Relaxed point defects in LiDyW2O8 (P2/c)

Each is one defect in a periodic cell, named by the atoms that it adds and removes. Nearby atoms may have rearranged, and its site needn't be the most stable one. Unless it was free, the lattice is the bulk crystal's, which may come from another functional.

Li in place of one O atom (Dy8Li9O63W16, charge +1), loosely relaxed in r2SCAN:
96
Lattice="9.9677 -5.8356 -0.0502 -9.9677 -5.8356 0.0502 -0.7409 -5.8356 -9.9655" pbc="T T T"
W 0.527 -16.422 -9.753
W 0.558 -10.563 -9.78
W 5.527 -10.536 -9.786
W -4.463 -10.499 -9.727
O -5.324 -12.223 -9.052
O -0.379 -12.277 -9.013
O 4.647 -12.268 -9.042
O 2.521 -7.947 -8.966
O 2.364 -13.754 -8.871
O 7.078 -10.988 -8.869
O -0.407 -6.441 -8.927
O -2.706 -13.663 -8.803
O -7.947 -11.131 -8.786
O 2.056 -11.1 -8.841
O -2.931 -10.998 -8.847
O -2.659 -7.765 -8.766
O -0.258 -15.316 -8.602
O -0.171 -9.475 -8.573
O 4.793 -9.459 -8.587
O -5.218 -9.456 -8.507
Li -2.039 -15.202 -7.736
Dy 0.922 -7.669 -7.507
Li -1.789 -6.236 -7.541
Dy 0.663 -13.464 -7.435
Dy -4.476 -13.347 -7.367
Li 3.249 -10.28 -7.434
Li -1.757 -10.102 -7.422
Li -6.813 -10.117 -7.293
Dy -4.442 -7.601 -7.326
O 6.489 -9.476 -6.365
O -8.598 -9.611 -6.333
O 1.592 -9.566 -6.341
O -3.405 -9.499 -6.282
O 4.483 -11.413 -6.24
O -0.865 -7.808 -6.169
O -1.057 -13.934 -6.079
O -5.521 -11.328 -6.138
O -0.562 -11.281 -6.142
O -2.986 -6.409 -6.056
O 1.848 -12.361 -5.959
O -6.093 -8.217 -5.985
O 3.912 -8.135 -6.02
O -3.146 -12.333 -5.927
O 1.826 -6.479 -5.919
W 0.902 -10.708 -5.164
W 5.892 -10.699 -5.225
W -4.071 -10.683 -5.129
W 0.879 -4.816 -5.013
W -1.605 -12.81 -4.787
W 3.357 -6.956 -4.776
W -1.46 -6.859 -4.766
W -6.596 -7.009 -4.743
O 2.51 -11.117 -4.062
O -2.485 -11.082 -4.029
O -2.523 -5.273 -4.036
O 2.486 -5.269 -3.982
O -0.076 -12.301 -3.888
O 5.172 -9.685 -3.947
O -4.754 -9.62 -3.868
O 0.224 -9.624 -3.913
O -5.026 -6.523 -3.925
O 4.891 -6.435 -3.89
O 0.026 -3.756 -3.884
O 0.035 -6.451 -3.788
O -2.236 -7.989 -3.591
O 2.632 -8.04 -3.566
O 7.611 -8.046 -3.636
O -7.345 -8.064 -3.53
Dy -1.46 -9.881 -2.456
Dy 3.476 -9.884 -2.483
Li -3.824 -7.324 -2.49
Dy 3.547 -4.086 -2.454
Li -8.89 -7.378 -2.381
Li 6.065 -7.369 -2.436
Dy -1.581 -4.114 -2.376
Li 1.139 -7.343 -2.349
O 4.415 -7.98 -1.356
O -5.477 -7.946 -1.41
O -0.593 -7.991 -1.266
O -0.574 -2.222 -1.297
O 7.279 -6.235 -1.179
O -2.639 -6.119 -1.171
O -7.674 -6.249 -1.118
O 2.315 -6.224 -1.139
O -0.264 -11.077 -0.96
O -3.104 -9.404 -1.023
O 1.853 -9.431 -1.023
O -0.25 -5.173 -0.95
O 4.721 -5.164 -0.95
O -5.258 -5.132 -0.959
O 1.91 -3.563 -1.03
O -3.165 -3.465 -0.984
W -6.148 -6.817 -0.226
W 3.781 -6.835 -0.158
W -1.231 -1.012 -0.191
W -1.23 -6.794 -0.124

Li in place of one O atom (Dy8Li9O63W16, charge +3), loosely relaxed in r2SCAN:
96
Lattice="9.9677 -5.8356 -0.0502 -9.9677 -5.8356 0.0502 -0.7409 -5.8356 -9.9655" pbc="T T T"
W 0.573 -10.634 -9.796
W 5.494 -10.599 -9.755
W -4.408 -10.493 -9.816
W 0.532 -16.409 -9.736
O -0.454 -12.312 -9.005
O 4.657 -12.301 -8.999
O -5.32 -12.173 -9.042
O -2.769 -13.696 -8.875
O -2.9 -11.021 -8.918
O 7.077 -10.978 -8.881
O 2.511 -7.915 -8.943
O -0.374 -6.427 -8.921
O 2.442 -13.862 -8.757
O 1.996 -11.232 -8.76
O -7.913 -11.092 -8.783
O -2.618 -7.755 -8.778
O -0.225 -15.313 -8.561
O -5.193 -9.491 -8.576
O -0.137 -9.494 -8.611
O 4.749 -9.49 -8.597
Li -2.041 -15.164 -7.78
Li -1.875 -6.294 -7.603
Li -1.712 -10.348 -7.498
Li 3.163 -10.273 -7.454
Dy 0.901 -7.734 -7.486
Dy -4.512 -13.38 -7.416
Dy 0.684 -13.388 -7.442
Li -6.786 -10.151 -7.42
Dy -4.44 -7.752 -7.412
O -3.347 -9.579 -6.359
O 6.457 -9.457 -6.405
O 1.519 -9.567 -6.319
O -5.542 -11.365 -6.159
O -0.544 -11.376 -6.186
O 4.305 -11.22 -6.151
O -8.53 -9.589 -6.167
O -0.944 -7.519 -6.224
O -0.992 -14.032 -6.076
O 3.829 -8.158 -6.054
O -3.117 -12.4 -6.002
O -3.201 -6.415 -6.031
O 1.835 -12.373 -5.895
O -5.998 -8.127 -5.917
O 1.743 -6.415 -5.782
W -4.031 -10.748 -5.203
W 5.74 -10.56 -5.213
W 0.845 -10.707 -5.121
W -1.584 -12.861 -4.838
W 3.396 -6.981 -4.791
W -1.784 -6.823 -4.797
W 1.169 -4.732 -4.775
W -6.592 -6.92 -4.732
O -0.246 -5.979 -4.16
O -2.481 -11.154 -4.083
O -2.623 -5.186 -4.073
O 2.422 -11.055 -4.023
O 5.109 -9.474 -3.959
O 4.957 -6.535 -3.962
O -0.095 -12.296 -3.893
O -4.658 -9.656 -3.946
O 0.088 -9.599 -3.945
O -5.061 -6.316 -3.865
O 2.733 -5.076 -3.914
O 7.667 -8.108 -3.677
O 0.391 -3.586 -3.666
O -2.296 -8.05 -3.65
O -7.243 -7.994 -3.481
O 2.607 -7.969 -3.544
Dy 3.473 -9.903 -2.463
Li -8.92 -7.475 -2.484
Li 6.064 -7.54 -2.473
Dy -1.546 -9.994 -2.433
Li -3.919 -7.023 -2.403
Dy -1.473 -4.101 -2.425
Dy 3.858 -3.866 -2.343
Li 1.227 -7.754 -2.015
O -5.396 -7.826 -1.361
O 4.417 -8.051 -1.312
O -0.646 -8.032 -1.318
O -0.506 -2.24 -1.299
O 7.324 -6.259 -1.206
O -2.633 -6.104 -1.228
O -3.245 -9.498 -1.083
O -7.644 -6.191 -1.105
O -3.082 -3.452 -1.051
O 1.824 -9.402 -1.026
O 2.232 -6.432 -1.001
O -0.215 -5.22 -0.988
O -5.208 -5.12 -0.997
O 2.049 -3.708 -1.026
O -0.248 -11.069 -0.949
O 4.654 -5.265 -0.897
W -1.25 -6.824 -0.159
W -6.151 -6.747 -0.165
W -1.186 -1.022 -0.219
W 3.76 -6.932 -0.103

Li in place of one O atom (Dy8Li9O63W16, charge -1), loosely relaxed in r2SCAN:
96
Lattice="9.9677 -5.8356 -0.0502 -9.9677 -5.8356 0.0502 -0.7409 -5.8356 -9.9655" pbc="T T T"
W 0.441 -16.588 -9.861
W 5.448 -10.723 -9.868
W -4.492 -10.719 -9.734
W 0.551 -10.713 -9.726
O 4.517 -12.378 -8.999
O 2.419 -8.179 -8.971
O -0.482 -6.565 -9.045
O -2.572 -14.027 -8.855
O 2.374 -14.038 -8.857
O -5.46 -12.372 -8.941
O -0.424 -12.365 -8.879
O 6.901 -11.372 -8.857
O -2.602 -8.177 -8.927
O -8.091 -11.387 -8.754
O 2.021 -11.323 -8.772
O -0.252 -15.422 -8.709
O -3.062 -11.381 -8.704
O 4.857 -9.545 -8.676
O -5.134 -9.541 -8.586
O -0.09 -9.512 -8.59
Li 7.867 -9.92 -8.008
Li 3.204 -10.202 -7.593
Li -6.922 -10.218 -7.473
Li -1.772 -9.915 -7.47
Dy -4.162 -7.519 -7.463
Dy 0.828 -7.549 -7.53
Dy 0.693 -13.611 -7.446
Dy -4.184 -13.404 -7.447
O -8.787 -9.774 -6.428
O 1.674 -9.477 -6.413
O 6.644 -9.452 -6.384
O -3.405 -9.405 -6.342
O -0.966 -7.792 -6.27
O 4.339 -11.132 -6.204
O -1.084 -13.607 -6.088
O -0.663 -10.972 -6.054
O -5.938 -7.929 -6.093
O -5.715 -10.938 -5.958
O 4.141 -7.806 -6.01
O -3.122 -6.309 -5.95
O 1.723 -12.323 -5.932
O -3.282 -12.149 -5.85
O 1.823 -6.505 -5.838
Li 8.282 -9.343 -5.27
W 5.791 -10.577 -5.188
W 0.907 -10.528 -5.206
W -4.154 -10.463 -5.128
W 0.738 -4.928 -5.022
W -1.423 -6.621 -4.948
W -6.625 -6.866 -4.827
W -1.649 -12.509 -4.743
W 3.378 -6.816 -4.729
O 2.448 -11.026 -4.078
O -2.544 -5.042 -4.067
O -2.561 -10.915 -3.964
O 0.37 -9.353 -3.974
O 0.117 -3.488 -3.97
O 5.244 -9.386 -3.944
O -4.633 -9.274 -3.855
O -0.137 -12.019 -3.815
O -5.15 -6.221 -3.847
O 2.333 -5.283 -3.832
O -7.259 -8.037 -3.652
O 7.671 -7.942 -3.735
O 4.816 -6.079 -3.743
O 2.768 -8.026 -3.572
O -2.082 -7.849 -3.641
O -0.163 -6.101 -3.538
Li -3.821 -7.408 -2.745
Dy -1.347 -9.666 -2.583
Li -8.997 -7.531 -2.634
Li 6.01 -7.418 -2.555
Dy 3.671 -4.11 -2.567
Dy 3.628 -9.954 -2.545
Li 1.109 -7.254 -2.494
Dy -1.278 -4.224 -2.451
O -5.477 -8.055 -1.377
O -0.541 -2.256 -1.404
O 4.463 -8.094 -1.34
O -0.423 -8.018 -1.271
O -3.043 -9.675 -1.092
O 1.924 -9.681 -1.116
O -7.754 -6.493 -1.101
O -2.714 -6.49 -1.053
O 7.132 -6.525 -1.136
O 1.956 -3.873 -1.082
O -0.409 -11.107 -0.976
O 2.187 -6.533 -1.005
O -3.031 -3.86 -1.042
O -5.335 -5.269 -0.879
O 4.594 -5.289 -0.931
O -0.339 -5.265 -0.78
W -6.238 -6.997 -0.175
W -1.293 -1.177 -0.208
W -1.227 -6.971 -0.086
W 3.712 -7.039 -0.119

Li in place of one O atom (Dy8Li9O63W16, charge +2, atomic moments summing to 0.8 μB), loosely relaxed in r2SCAN:
96
Lattice="9.9677 -5.8356 -0.0502 -9.9677 -5.8356 0.0502 -0.7409 -5.8356 -9.9655" pbc="T T T"
W 0.546 -10.571 -9.773
W 5.543 -10.551 -9.782
W -4.452 -10.503 -9.772
W 0.546 -16.435 -9.712
O -5.313 -12.218 -9.061
O -0.4 -12.285 -9.028
O 4.653 -12.272 -9.043
O 2.384 -13.758 -8.858
O -2.923 -11.013 -8.893
O 7.086 -11.012 -8.854
O 2.54 -7.963 -8.947
O -0.393 -6.461 -8.896
O -2.709 -13.677 -8.84
O -7.923 -11.153 -8.753
O 2.037 -11.119 -8.824
O -2.658 -7.783 -8.761
O -0.18 -9.486 -8.559
O 4.806 -9.465 -8.597
O -0.223 -15.332 -8.544
O -5.211 -9.471 -8.539
Li -2.03 -15.206 -7.787
Li -1.772 -10.237 -7.46
Li 3.223 -10.242 -7.451
Dy 0.943 -7.698 -7.487
Li -1.835 -6.354 -7.531
Dy -4.479 -13.354 -7.391
Dy 0.674 -13.405 -7.441
Li -6.772 -10.143 -7.36
Dy -4.47 -7.653 -7.363
O 6.476 -9.471 -6.39
O 1.559 -9.569 -6.326
O -8.457 -9.512 -6.284
O -3.398 -9.523 -6.295
O -5.527 -11.355 -6.155
O -0.547 -11.326 -6.156
O 4.411 -11.345 -6.223
O -0.879 -7.592 -6.17
O -1.013 -13.974 -6.07
O 3.841 -8.143 -6.081
O -3.12 -12.352 -5.967
O -3.09 -6.439 -6.012
O 1.847 -12.357 -5.922
O -6.054 -8.183 -5.943
O 1.772 -6.424 -5.865
W 5.827 -10.658 -5.246
W -4.067 -10.709 -5.147
W 0.883 -10.706 -5.136
W 1.063 -4.692 -4.954
W -1.598 -12.829 -4.811
W 3.368 -6.972 -4.804
W -6.594 -6.978 -4.722
W -1.641 -6.887 -4.696
O -2.529 -5.235 -4.073
O -2.503 -11.116 -4.044
O 2.478 -11.09 -4.03
O 5.14 -9.628 -3.971
O 2.593 -5.218 -3.962
O -0.108 -12.263 -3.859
O -4.763 -9.668 -3.882
O 0.171 -9.592 -3.929
O -5.028 -6.461 -3.903
O 4.924 -6.524 -3.949
O -0.128 -6.264 -3.888
O 0.126 -3.664 -3.846
O 7.623 -8.066 -3.659
O -2.297 -8.124 -3.63
O 2.603 -8.01 -3.578
O -7.325 -8.039 -3.503
Dy 3.473 -9.859 -2.468
Li 6.077 -7.397 -2.459
Dy -1.454 -10.005 -2.434
Li -8.897 -7.38 -2.384
Li -3.875 -7.314 -2.418
Dy -1.528 -4.099 -2.399
Dy 3.595 -4.015 -2.389
Li 1.103 -7.326 -2.346
O 4.415 -7.981 -1.359
O -5.455 -7.932 -1.391
O -0.599 -8.003 -1.314
O -0.552 -2.235 -1.284
O 7.325 -6.231 -1.192
O -2.641 -6.131 -1.211
O -7.677 -6.264 -1.08
O 2.311 -6.232 -1.131
O -3.088 -9.425 -1.029
O 1.864 -9.445 -0.982
O -0.237 -5.192 -0.975
O -5.262 -5.133 -0.967
O 1.91 -3.564 -1.006
O -3.146 -3.471 -1.024
O -0.236 -11.092 -0.919
O 4.734 -5.177 -0.946
W -6.148 -6.814 -0.199
W -1.234 -6.812 -0.161
W 3.779 -6.839 -0.158
W -1.207 -1.028 -0.175

Li in place of one W atom (Dy8Li9O64W15, charge -5), loosely relaxed in r2SCAN:
96
Lattice="9.9677 -5.8356 -0.0502 -9.9677 -5.8356 0.0502 -0.7409 -5.8356 -9.9655" pbc="T T T"
Li 0.19 -16.369 -9.952
W 5.541 -10.744 -9.903
W 0.535 -10.558 -9.814
W -4.521 -10.533 -9.782
O 2.398 -8.247 -9.094
O 2.237 -13.915 -8.97
O -5.251 -12.304 -9.044
O 4.384 -12.305 -8.961
O -0.427 -12.209 -9.011
O -2.682 -13.713 -8.9
O 2.026 -11.152 -8.909
O -2.967 -11.048 -8.863
O -2.695 -8.215 -8.803
O -0.608 -6.613 -8.819
O 6.85 -11.405 -8.714
O 4.896 -9.553 -8.69
O -7.756 -11.604 -8.571
O -0.131 -9.428 -8.626
O -0.347 -15.339 -8.533
O -5.237 -9.467 -8.55
Li 8.467 -10.636 -7.78
Li -1.919 -9.717 -7.754
Li 3.276 -10.262 -7.658
Dy 0.43 -13.787 -7.617
Dy 0.954 -7.443 -7.604
Dy -4.254 -7.495 -7.501
Dy -4.305 -13.499 -7.438
Li -6.828 -10.267 -7.421
O 1.689 -9.541 -6.58
O 6.469 -9.46 -6.279
O -3.348 -9.434 -6.311
O -0.605 -11.219 -6.188
O 4.398 -11.24 -6.204
O -8.342 -9.508 -6.204
O 1.814 -12.384 -6.06
O -5.917 -8.056 -6.068
O -0.806 -7.852 -6.092
O 3.965 -7.887 -6.079
O -5.552 -11.092 -6.027
O -0.602 -5.218 -5.988
O -1.011 -13.825 -5.907
O -3.188 -12.29 -5.878
O -3.129 -6.455 -5.901
O 1.788 -6.416 -5.801
W 0.942 -10.645 -5.403
W -4.015 -10.569 -5.122
W 5.807 -10.63 -5.117
W 0.902 -4.739 -5.033
W -6.606 -6.916 -4.876
W -1.545 -6.848 -4.825
W -1.6 -12.66 -4.703
W 3.419 -6.804 -4.738
O 0.285 -9.454 -4.263
O 2.476 -11.036 -4.19
O -2.423 -10.94 -4.015
O -2.577 -5.18 -3.99
O 5.053 -9.593 -3.891
O -4.664 -9.469 -3.866
O -5.089 -6.407 -3.906
O 2.541 -5.124 -3.941
O -0.068 -12.118 -3.83
O 4.954 -6.331 -3.842
O -0.12 -6.244 -3.766
O 0.256 -3.602 -3.798
O -7.307 -7.986 -3.63
O -2.209 -7.996 -3.646
O 2.723 -7.962 -3.605
O 7.639 -7.942 -3.561
Li -3.915 -7.236 -2.456
Dy 3.168 -9.97 -2.369
Dy -0.866 -9.78 -2.4
Li -8.95 -7.302 -2.355
Dy -1.475 -4.065 -2.444
Dy 3.693 -3.82 -2.421
Li 1.181 -7.563 -2.292
Li 6.042 -7.566 -2.319
O 1.274 -9.478 -1.74
O 4.325 -8.037 -1.369
O -0.637 -7.798 -1.371
O -5.394 -7.895 -1.309
O -0.55 -2.297 -1.287
O -7.591 -6.296 -1.218
O -2.719 -6.137 -1.185
O 1.895 -3.656 -1.151
O -2.854 -9.707 -1.052
O 2.167 -6.339 -1.113
O -3.19 -3.568 -1.094
O -0.605 -11.306 -0.964
O 4.668 -5.214 -0.998
O 7.012 -6.588 -0.914
O -5.354 -5.091 -0.86
O -0.316 -5.094 -0.926
W 3.65 -6.917 -0.159
W -1.28 -6.732 -0.123
W -1.227 -1.151 -0.076
W -6.293 -6.796 -0.038

Li in place of one W atom (Dy8Li9O64W15, charge -4, atomic moments summing to 0.8 μB), loosely relaxed in r2SCAN:
96
Lattice="9.9677 -5.8356 -0.0502 -9.9677 -5.8356 0.0502 -0.7409 -5.8356 -9.9655" pbc="T T T"
W 5.507 -10.733 -9.893
W -4.546 -10.551 -9.777
W 0.513 -10.557 -9.821
O 2.361 -8.227 -9.096
O -5.316 -12.308 -9.025
O -0.437 -12.223 -9.022
O 2.169 -13.889 -8.932
O -2.586 -13.792 -8.876
O 4.36 -12.305 -8.947
O 1.982 -11.159 -8.876
O -3.012 -11.12 -8.828
O -2.704 -8.216 -8.812
O -0.662 -6.569 -8.776
O 6.815 -11.4 -8.707
O 4.88 -9.533 -8.689
O -7.862 -11.56 -8.626
O -5.245 -9.462 -8.557
O -0.15 -9.423 -8.636
O -0.282 -15.327 -8.498
Li 8.454 -10.758 -7.779
Li -1.936 -9.739 -7.76
Li 3.285 -10.257 -7.648
Dy 0.922 -7.432 -7.611
Dy -4.268 -13.467 -7.459
Dy 0.492 -13.481 -7.461
Li -6.851 -10.271 -7.452
Dy -4.255 -7.491 -7.491
O 1.709 -9.53 -6.565
O -0.505 -11.316 -6.261
O -8.402 -9.466 -6.269
O -3.336 -9.426 -6.311
O 6.47 -9.436 -6.273
O 4.431 -11.255 -6.188
O 1.877 -12.38 -6.065
O -0.802 -7.871 -6.083
O 4.012 -7.883 -6.08
O -5.529 -11.087 -6.035
O -5.896 -8.075 -6.041
O -0.588 -5.239 -6.019
O -1.024 -13.867 -5.903
O -3.161 -12.28 -5.882
O -3.108 -6.447 -5.899
O 1.822 -6.388 -5.846
W 0.98 -10.645 -5.394
W -4.001 -10.56 -5.121
W 5.839 -10.617 -5.114
W 0.914 -4.725 -5.071
W -6.544 -6.922 -4.843
W -1.529 -6.851 -4.823
W 3.436 -6.797 -4.763
W -1.598 -12.675 -4.699
O 0.258 -9.484 -4.278
O 2.498 -11.04 -4.196
O -2.393 -10.941 -4.031
O -2.542 -5.164 -3.993
O 2.546 -5.097 -3.986
O 5.065 -9.605 -3.879
O -4.643 -9.467 -3.855
O -5.045 -6.422 -3.884
O -0.057 -12.137 -3.846
O 4.952 -6.312 -3.839
O -0.087 -6.238 -3.791
O 0.275 -3.596 -3.827
O -7.291 -7.982 -3.62
O -2.192 -7.99 -3.635
O 2.719 -7.945 -3.628
O 7.632 -7.934 -3.549
Dy -1.443 -4.03 -2.463
Dy 3.17 -9.95 -2.375
Dy -0.883 -9.784 -2.4
Li -8.926 -7.321 -2.379
Li -3.911 -7.303 -2.437
Dy 3.685 -3.852 -2.436
Li 6.02 -7.57 -2.307
Li 1.168 -7.543 -2.321
O 1.264 -9.473 -1.741
O -0.641 -7.794 -1.38
O 4.302 -8.049 -1.336
O -5.438 -7.896 -1.314
O -0.541 -2.263 -1.288
O -7.613 -6.277 -1.248
O 1.878 -3.667 -1.16
O -2.886 -9.707 -1.051
O 2.158 -6.33 -1.11
O -2.779 -6.215 -1.143
O -3.165 -3.615 -1.085
O 4.636 -5.22 -0.977
O -0.625 -11.264 -0.913
O 7.001 -6.588 -0.914
O -5.373 -5.086 -0.855
O -0.362 -5.1 -0.909
Li 1.036 -10.618 -0.07
W 3.623 -6.921 -0.137
W -6.326 -6.794 -0.055
W -1.308 -6.749 -0.128
W -1.255 -1.14 -0.075

Dy in place of one O atom (Dy9Li8O63W16, charge +1), loosely relaxed in r2SCAN:
96
Lattice="9.9677 -5.8356 -0.0502 -9.9677 -5.8356 0.0502 -0.7409 -5.8356 -9.9655" pbc="T T T"
W 0.566 -16.435 -9.822
W 5.411 -10.608 -9.787
W 0.58 -10.54 -9.764
Li -2.01 -15.203 -9.741
W -4.492 -10.446 -9.734
O 4.573 -12.311 -8.986
O -5.332 -12.217 -9.031
O -0.41 -12.22 -8.982
O 2.453 -7.919 -8.946
O 2.26 -13.802 -8.814
O -2.713 -13.654 -8.802
O 2.058 -11.101 -8.811
O -2.952 -10.983 -8.845
O 7.016 -10.98 -8.814
O -2.664 -7.865 -8.752
O -0.463 -6.336 -8.842
O -7.963 -11.106 -8.731
O -0.37 -15.297 -8.624
O 4.726 -9.49 -8.593
O -0.162 -9.443 -8.57
O -5.223 -9.417 -8.495
Li -1.789 -10.037 -7.489
Dy 0.84 -7.623 -7.483
Dy -4.47 -13.42 -7.363
Dy 0.545 -13.44 -7.419
Li 3.262 -10.286 -7.386
Li -6.823 -10.146 -7.304
Dy -4.337 -7.564 -7.292
Dy 8.299 -10.339 -7.065
O 1.562 -9.612 -6.355
O -8.812 -9.691 -6.267
O -3.402 -9.534 -6.27
O 6.384 -9.496 -6.302
O -0.501 -11.476 -6.196
O 4.48 -11.492 -6.213
O -5.513 -11.376 -6.137
O -0.839 -7.943 -6.07
O -2.894 -6.302 -6.065
O -1.135 -14.121 -6.048
O -3.119 -12.378 -5.954
O 1.89 -12.443 -5.987
O -6.018 -8.294 -5.968
O 3.891 -8.195 -6.016
O 1.836 -6.514 -5.861
W -4.057 -10.752 -5.152
W 0.929 -10.784 -5.19
W 5.801 -10.743 -5.055
W 0.887 -4.907 -4.884
W -1.604 -12.868 -4.768
W -6.569 -7.054 -4.79
W 3.378 -7.024 -4.752
W -1.38 -6.822 -4.788
O -2.437 -11.161 -4.056
O 2.518 -11.145 -4.105
O 2.569 -5.285 -3.958
O -2.533 -5.219 -4.016
O -0.046 -12.421 -3.926
O 0.21 -9.731 -3.945
O -5.013 -6.52 -3.905
O 4.938 -6.529 -3.907
O -4.662 -9.709 -3.825
O 5.113 -9.657 -3.826
O 0.155 -3.726 -3.728
O 7.603 -8.067 -3.608
O -2.252 -7.93 -3.573
O 0.02 -6.382 -3.628
O -7.31 -8.071 -3.534
O 2.605 -8.07 -3.539
Dy -1.537 -9.79 -2.581
Li -3.778 -7.21 -2.491
Dy 3.59 -4.038 -2.465
Dy 3.365 -9.93 -2.435
Li -8.951 -7.606 -2.417
Li 6.016 -7.493 -2.357
Dy -1.551 -4.096 -2.352
Li 1.113 -7.398 -2.239
O -5.47 -7.909 -1.377
O 4.345 -8.024 -1.291
O -0.688 -7.983 -1.181
O -2.654 -6.039 -1.189
O -0.564 -2.134 -1.24
O 1.742 -9.33 -1.057
O 2.243 -6.272 -1.06
O -7.669 -6.133 -1.103
O -3.044 -9.478 -0.952
O 7.184 -6.306 -1.04
O 1.941 -3.565 -1.034
O -3.173 -3.42 -0.979
O -0.41 -10.943 -0.89
O 4.656 -5.204 -0.946
O -5.275 -5.088 -0.921
O -0.249 -5.122 -0.913
W -6.14 -6.794 -0.174
W 3.702 -6.893 -0.088
W -1.268 -6.683 -0.088
W -1.262 -0.985 -0.083

Dy in place of one O atom (Dy9Li8O63W16, charge +3), loosely relaxed in r2SCAN:
96
Lattice="9.9677 -5.8356 -0.0502 -9.9677 -5.8356 0.0502 -0.7409 -5.8356 -9.9655" pbc="T T T"
W 0.564 -16.402 -9.782
W 5.428 -10.586 -9.789
W 0.574 -10.544 -9.773
Li -2.02 -15.175 -9.745
W -4.506 -10.445 -9.727
O 4.608 -12.301 -8.995
O -5.341 -12.217 -9.048
O -0.419 -12.219 -9.003
O -2.963 -10.978 -8.859
O 2.437 -7.872 -8.929
O 2.267 -13.776 -8.81
O -2.713 -13.637 -8.826
O 2.055 -11.089 -8.812
O -7.931 -11.016 -8.782
O 7.045 -10.953 -8.829
O -2.662 -7.843 -8.763
O -0.43 -6.321 -8.833
O -0.346 -15.279 -8.628
O -0.187 -9.468 -8.57
O 4.736 -9.491 -8.584
O -5.231 -9.414 -8.489
Dy 0.805 -7.702 -7.455
Dy -4.479 -13.398 -7.38
Dy 0.559 -13.378 -7.404
Li 3.249 -10.294 -7.372
Li -1.776 -10.158 -7.446
Li -6.804 -10.037 -7.278
Dy -4.335 -7.584 -7.296
Dy 8.313 -10.348 -7.064
O -8.748 -9.654 -6.299
O 1.561 -9.627 -6.323
O -3.398 -9.539 -6.266
O 6.398 -9.533 -6.272
O -0.488 -11.486 -6.181
O 4.514 -11.496 -6.191
O -5.523 -11.381 -6.153
O -1.128 -14.126 -6.064
O -2.839 -6.313 -6.076
O -3.119 -12.382 -5.966
O 1.913 -12.428 -5.969
O -6.024 -8.297 -5.963
O 3.891 -8.205 -6.032
O -0.844 -8.013 -5.986
O 1.81 -6.517 -5.9
W -4.074 -10.757 -5.158
W 0.932 -10.791 -5.147
W 5.824 -10.754 -5.045
W 0.911 -4.881 -4.942
W -1.61 -12.877 -4.781
W -6.561 -7.068 -4.776
W 3.366 -7.026 -4.786
W -1.45 -6.926 -4.729
O -2.457 -11.175 -4.063
O 2.52 -11.158 -4.069
O -2.536 -5.253 -3.985
O 2.547 -5.282 -3.985
O -0.064 -12.422 -3.906
O 0.195 -9.735 -3.91
O 5.106 -9.665 -3.861
O -4.989 -6.538 -3.904
O 4.919 -6.545 -3.93
O -4.7 -9.729 -3.835
O 0.04 -6.476 -3.766
O 0.06 -3.803 -3.83
O 2.599 -8.064 -3.563
O 7.587 -8.07 -3.621
O -2.324 -7.981 -3.554
O -7.32 -8.082 -3.533
Dy -1.537 -9.908 -2.549
Dy 3.557 -4.061 -2.453
Dy 3.385 -9.895 -2.442
Li 6.018 -7.41 -2.386
Li -3.838 -7.279 -2.414
Li -8.882 -7.418 -2.344
Li 1.14 -7.374 -2.27
Dy -1.589 -4.057 -2.319
O -5.5 -7.923 -1.364
O 4.342 -8.004 -1.289
O -0.687 -7.99 -1.201
O -2.658 -6.036 -1.198
O -0.552 -2.132 -1.234
O 7.243 -6.251 -1.077
O -7.711 -6.158 -1.079
O 2.269 -6.242 -1.074
O 1.786 -9.336 -1.012
O -0.243 -5.138 -0.957
O 1.926 -3.546 -1.021
O -3.202 -3.405 -0.965
O -0.351 -10.942 -0.885
O -3.054 -9.438 -0.944
O 4.688 -5.188 -0.944
O -5.288 -5.097 -0.936
W -6.158 -6.789 -0.177
W 3.72 -6.874 -0.079
W -1.268 -6.684 -0.12
W -1.241 -0.982 -0.081
